Relaxed structures: I4/mcm RbN3(100) on P42/mnm TiO2(110)

2 cells of RbN3(100) on 5 of TiO2(110), with [010] along [1-10]; the film is strained by +3.7% and +0.5% in the plane and +0.4% along its normal. The learned potential PET-MAD placed the film on the substrate, for up to three pairs of terminations. DFT then relaxed up to 6 Å on each side of the interface, with the rest of the substrate held and the rest of the film rigid, and the same atoms of each slab alone.

The interface (72 N, 120 O, 24 Rb and 60 Ti atoms), relaxed in r2SCAN+rVV10:
276
Lattice="0 6.4877 0 -14.787 0 0 0 0 50.4" pbc="T T F"
O -14.777 6.484 6.654
O -11.819 6.484 6.654
O -8.862 6.484 6.654
O -5.905 6.484 6.654
O -2.947 6.484 6.654
Ti -13.29 0.003 7.716
Ti -10.333 0.003 7.716
Ti -7.375 0.003 7.716
Ti -4.418 0.003 7.716
Ti -1.461 0.003 7.716
O -13.303 2.026 7.782
O -10.346 2.026 7.782
O -7.389 2.026 7.782
O -4.431 2.026 7.782
O -1.474 2.026 7.782
O -13.302 4.46 7.788
O -10.345 4.46 7.788
O -7.388 4.46 7.788
O -4.43 4.46 7.788
O -1.473 4.46 7.788
Ti -14.783 3.245 8.11
Ti -11.826 3.245 8.11
Ti -8.869 3.245 8.11
Ti -5.911 3.245 8.11
Ti -2.954 3.245 8.11
O -11.829 0.003 9.193
O -8.872 0.003 9.193
O -5.915 0.003 9.193
O -2.957 0.003 9.193
O 0 0.003 9.193
O -11.83 3.242 9.907
O -8.872 3.242 9.907
O -5.915 3.242 9.907
O -2.957 3.242 9.907
O 0 3.242 9.907
Ti -14.775 6.487 11.045
Ti -11.818 6.487 11.045
Ti -8.861 6.487 11.045
Ti -5.903 6.487 11.045
Ti -2.946 6.487 11.045
O -13.309 1.298 11.154
O -10.351 1.298 11.154
O -7.394 1.298 11.154
O -4.436 1.298 11.154
O -1.479 1.298 11.154
O -13.309 5.187 11.153
O -10.352 5.187 11.153
O -7.394 5.187 11.153
O -4.437 5.187 11.153
O -1.48 5.187 11.153
Ti -13.309 3.243 11.265
Ti -10.351 3.243 11.265
Ti -7.394 3.243 11.265
Ti -4.437 3.243 11.265
Ti -1.479 3.243 11.265
O -11.83 3.244 12.441
O -8.872 3.244 12.441
O -5.915 3.244 12.441
O -2.957 3.244 12.441
O 0 3.244 12.441
O -11.83 0 13.145
O -8.872 0 13.145
O -5.915 0 13.145
O -2.957 0 13.145
O 0 0 13.145
Ti -13.308 0 14.415
Ti -10.351 0 14.415
Ti -7.394 0 14.415
Ti -4.436 0 14.415
Ti -1.479 0 14.415
O -13.308 1.974 14.415
O -10.351 1.974 14.415
O -7.394 1.974 14.415
O -4.436 1.974 14.415
O -1.479 1.974 14.415
Ti -11.83 3.244 14.415
Ti -8.872 3.244 14.415
Ti -5.915 3.244 14.415
Ti -2.957 3.244 14.415
Ti 0 3.244 14.415
O -13.308 4.514 14.415
O -10.351 4.514 14.415
O -7.394 4.514 14.415
O -4.436 4.514 14.415
O -1.479 4.514 14.415
O -11.83 0 15.685
O -8.872 0 15.685
O -5.915 0 15.685
O -2.957 0 15.685
O 0 0 15.685
O -11.83 3.244 16.389
O -8.872 3.244 16.389
O -5.915 3.244 16.389
O -2.957 3.244 16.389
O 0 3.244 16.389
Ti -11.83 0 17.659
Ti -8.872 0 17.659
Ti -5.915 0 17.659
Ti -2.957 0 17.659
Ti 0 0 17.659
O -13.308 1.27 17.659
O -10.351 1.27 17.659
O -7.394 1.27 17.659
O -4.436 1.27 17.659
O -1.479 1.27 17.659
Ti -13.308 3.244 17.659
Ti -10.351 3.244 17.659
Ti -7.394 3.244 17.659
Ti -4.436 3.244 17.659
Ti -1.479 3.244 17.659
O -13.308 5.218 17.659
O -10.351 5.218 17.659
O -7.394 5.218 17.659
O -4.436 5.218 17.659
O -1.479 5.218 17.659
O -11.83 3.244 18.929
O -8.872 3.244 18.929
O -5.915 3.244 18.929
O -2.957 3.244 18.929
O 0 3.244 18.929
O -11.83 0 19.633
O -8.872 0 19.633
O -5.915 0 19.633
O -2.957 0 19.633
O 0 0 19.633
Ti -13.289 0.008 20.801
Ti -1.521 0.06 20.814
Ti -7.399 6.452 20.848
Ti -4.462 0.034 20.903
O -13.302 1.959 20.877
O -10.351 1.956 20.894
O -7.394 1.959 20.894
O -4.437 1.958 20.891
O -1.479 1.964 20.871
Ti -8.882 3.19 20.95
O -13.307 4.535 20.902
O -10.348 4.534 20.905
O -7.396 4.532 20.905
O -4.437 4.537 20.908
O -1.474 4.537 20.906
Ti -10.343 6.439 20.9
Ti -11.846 3.221 20.955
Ti -5.922 3.24 20.951
Ti -2.962 3.294 20.959
Ti -0.011 3.273 20.958
O 0.001 0.037 22.127
O -11.844 0.009 22.205
O -8.876 0.012 22.195
O -5.912 0.01 22.203
O -2.941 0.02 22.197
O -14.783 3.196 22.838
O -11.836 3.226 22.845
O -5.919 3.229 22.844
O -2.95 3.212 22.839
O -8.876 3.226 22.855
Ti -0.005 6.483 23.897
Ti -8.881 0.023 24.086
Ti -5.915 0.001 24.106
Ti -11.849 6.468 24.09
Ti -2.954 6.455 24.094
O -10.391 1.238 24.241
O -7.382 1.242 24.229
Ti -13.311 3.247 24.233
Ti -4.441 3.243 24.218
Ti -1.474 3.234 24.248
Ti -10.353 3.26 24.228
Ti -7.4 3.271 24.228
O -13.35 5.234 24.183
O -10.367 5.237 24.194
O -7.402 5.239 24.192
O -4.431 5.229 24.17
O -1.437 5.235 24.176
O -13.349 1.222 24.312
O -4.418 1.229 24.259
O -1.44 1.22 24.306
O -11.838 3.242 25.367
O -8.877 3.228 25.399
O -5.907 3.236 25.37
O -2.954 3.268 25.353
O -0.002 3.288 25.367
N -8.914 0.054 26.23
N -2.888 6.32 26.31
N -12.023 6.322 26.441
N -5.877 6.388 26.391
N -12.279 5.476 27.22
N -5.633 5.582 27.21
N -2.111 6.184 27.178
N -8.846 6.175 27.334
Rb -14.26 1.897 27.513
Rb -10.664 2.234 27.558
Rb -7.213 2.318 27.568
Rb -3.712 2.33 27.653
N -12.532 4.668 28.031
N -5.391 4.814 28.062
N -1.379 6.088 28.094
N -8.785 5.902 28.472
N -1.518 2.883 29.714
N -12.53 1.187 29.797
N -5.408 1.2 29.84
N -8.921 2.873 29.92
Rb -14.465 5.275 30.443
Rb -3.388 5.34 30.379
N -1.544 2.037 30.534
Rb -10.789 5.268 30.458
N -12.569 2.053 30.593
N -5.286 2.073 30.619
N -8.962 2.007 30.716
Rb -7.084 5.283 30.689
N -1.567 1.187 31.35
N -12.61 2.923 31.387
N -5.161 2.952 31.397
N -9.001 1.142 31.514
N -9.224 4.586 32.777
N -1.831 4.586 32.777
N -12.349 6.016 32.77
N -4.956 6.016 32.77
Rb -14.471 2.051 33.588
Rb -7.077 2.051 33.588
N -12.632 5.307 33.671
N -8.931 5.304 33.668
N -5.238 5.307 33.671
N -1.537 5.304 33.668
Rb -10.779 2.062 33.755
Rb -3.385 2.062 33.755
N -12.913 4.595 34.571
N -5.52 4.595 34.571
N -8.633 6.016 34.562
N -1.24 6.016 34.562
N -12.921 1.342 35.918
N -5.528 1.342 35.918
N -8.652 2.772 35.911
N -1.259 2.772 35.911
Rb -10.774 5.295 36.729
Rb -3.38 5.295 36.729
N -12.627 2.06 36.809
N -8.935 2.063 36.812
N -5.234 2.06 36.809
N -1.542 2.063 36.812
Rb -14.476 5.306 36.896
Rb -7.082 5.306 36.896
N -9.216 1.351 37.712
N -1.823 1.351 37.712
N -12.33 2.773 37.703
N -4.936 2.773 37.703
N -9.224 4.586 39.059
N -1.831 4.586 39.059
N -12.349 6.016 39.052
N -4.956 6.016 39.052
N -12.509 5.216 39.895
N -5.115 5.216 39.895
N -9.053 5.393 39.894
N -1.659 5.393 39.894
Rb -14.473 2.059 39.968
Rb -7.08 2.059 39.968
Rb -10.776 2.058 40.071
Rb -3.382 2.058 40.071
N -12.667 4.411 40.739
N -5.273 4.411 40.739
N -8.885 6.202 40.732
N -1.491 6.202 40.732
N -12.666 1.126 42.347
N -5.272 1.126 42.347
N -8.89 2.997 42.359
N -1.497 2.997 42.359
N -8.915 2.019 43.028
N -1.522 2.019 43.028
N -12.634 2.099 43.023
N -5.24 2.099 43.023
Rb -14.469 5.3 42.996
Rb -10.774 5.305 42.989
Rb -7.075 5.3 42.996
Rb -3.38 5.305 42.989
N -8.942 1.049 43.676
N -1.549 1.049 43.676
N -12.601 3.062 43.682
N -5.208 3.062 43.682

The strained slab of I4/mcm RbN3(100) alone (72 N and 24 Rb atoms), relaxed in r2SCAN+rVV10:
96
Lattice="0 6.4877 0 -14.787 0 0 0 0 30.24" pbc="T T F"
N -8.966 4.275 6.698
N -1.573 4.273 6.697
N -12.63 6.341 6.695
N -5.241 6.341 6.696
N -1.545 5.249 7.339
N -8.938 5.251 7.34
N -12.662 5.367 7.34
N -5.269 5.367 7.341
Rb -14.496 2.063 7.402
Rb -10.8 2.066 7.435
Rb -7.103 2.065 7.403
Rb -3.406 2.064 7.434
N -12.691 4.382 8.002
N -5.296 4.382 8.002
N -8.912 6.238 7.999
N -1.518 6.236 7.997
N -12.679 1.223 9.67
N -5.284 1.223 9.671
N -8.922 2.908 9.673
N -1.528 2.907 9.672
Rb -10.802 5.309 10.28
Rb -3.407 5.309 10.28
Rb -14.5 5.308 10.42
Rb -7.106 5.309 10.42
N -1.563 2.05 10.479
N -12.646 2.081 10.476
N -8.957 2.05 10.48
N -5.252 2.081 10.477
N -8.991 1.189 11.282
N -1.597 1.189 11.282
N -12.613 2.941 11.279
N -5.22 2.942 11.279
N -12.37 6.024 12.649
N -4.977 6.024 12.649
N -9.245 4.595 12.656
N -1.852 4.595 12.656
Rb -14.492 2.06 13.466
Rb -7.098 2.06 13.466
N -12.653 5.316 13.55
N -8.951 5.312 13.547
N -5.259 5.316 13.55
N -1.558 5.312 13.547
Rb -10.8 2.071 13.634
Rb -3.406 2.071 13.634
N -12.934 4.604 14.45
N -5.54 4.604 14.45
N -8.654 6.025 14.44
N -1.26 6.025 14.44
N -12.942 1.351 15.797
N -5.548 1.351 15.797
N -8.673 2.781 15.79
N -1.28 2.781 15.79
Rb -10.795 5.304 16.607
Rb -3.401 5.304 16.607
N -12.648 2.069 16.688
N -8.956 2.072 16.691
N -5.255 2.069 16.688
N -1.562 2.072 16.691
Rb -14.497 5.314 16.775
Rb -7.103 5.314 16.775
N -9.237 1.36 17.591
N -1.844 1.36 17.591
N -12.351 2.781 17.581
N -4.957 2.781 17.581
N -9.245 4.595 18.938
N -1.852 4.595 18.938
N -12.37 6.024 18.931
N -4.977 6.024 18.931
Rb -14.494 2.068 19.847
Rb -7.101 2.068 19.847
N -12.529 5.224 19.774
N -5.136 5.224 19.774
N -9.074 5.402 19.772
N -1.68 5.402 19.772
Rb -10.797 2.067 19.95
Rb -3.403 2.067 19.95
N -12.687 4.42 20.618
N -5.294 4.42 20.618
N -8.905 6.21 20.61
N -1.512 6.21 20.61
N -12.686 1.135 22.226
N -5.293 1.135 22.226
N -8.911 3.006 22.238
N -1.518 3.006 22.238
N -8.936 2.028 22.907
N -1.542 2.028 22.907
N -12.654 2.108 22.901
N -5.261 2.108 22.901
Rb -14.489 5.309 22.875
Rb -10.794 5.314 22.868
Rb -7.096 5.309 22.875
Rb -3.401 5.314 22.868
N -8.963 1.058 23.555
N -1.57 1.058 23.555
N -12.622 3.07 23.561
N -5.228 3.07 23.561
